Relaxed crystal structures

Re3MnC (P3m1), relaxed in r2SCAN:
{"group": "P3m1", "cell": {"a": 2.808, "c": 9.378}, "sites": [["Mn", "1c", "2/3", "1/3", 0], ["Re", "1a", 0, 0, 0.239], ["C", "1b", "1/3", "2/3", 0.3829], ["Re", "1a", 0, 0, 0.5376], ["Re", "1b", "1/3", "2/3", 0.7627]]}

Li3MnC (P3m1), relaxed in r2SCAN:
{"group": "P3m1", "cell": {"a": 3.01, "c": 9.684}, "sites": [["Mn", "1a", 0, 0, 0], ["C", "1b", "1/3", "2/3", 0.0705], ["Li", "1c", "2/3", "1/3", 0.2078], ["Li", "1a", 0, 0, 0.4979], ["Li", "1b", "1/3", "2/3", 0.7677]]}

Mg3MnC (P3m1), relaxed in r2SCAN:
{"group": "P3m1", "cell": {"a": 3.121, "c": 9.62}, "sites": [["Mn", "1a", 0, 0, 0], ["C", "1b", "1/3", "2/3", 0.0736], ["Mg", "1c", "2/3", "1/3", 0.2245], ["Mg", "1a", 0, 0, 0.4968], ["Mg", "1b", "1/3", "2/3", 0.7666]]}

Mn3RhC (P-4m2), relaxed in PBE:
{"group": "P-4m2", "cell": {"a": 3.848, "c": 3.896}, "sites": [["Mn", "1a", 0, 0, 0], ["Mn", "2g", 0, 0.5, 0.4679], ["Rh", "1b", 0.5, 0.5, 0], ["C", "1d", 0, 0, 0.5]]}
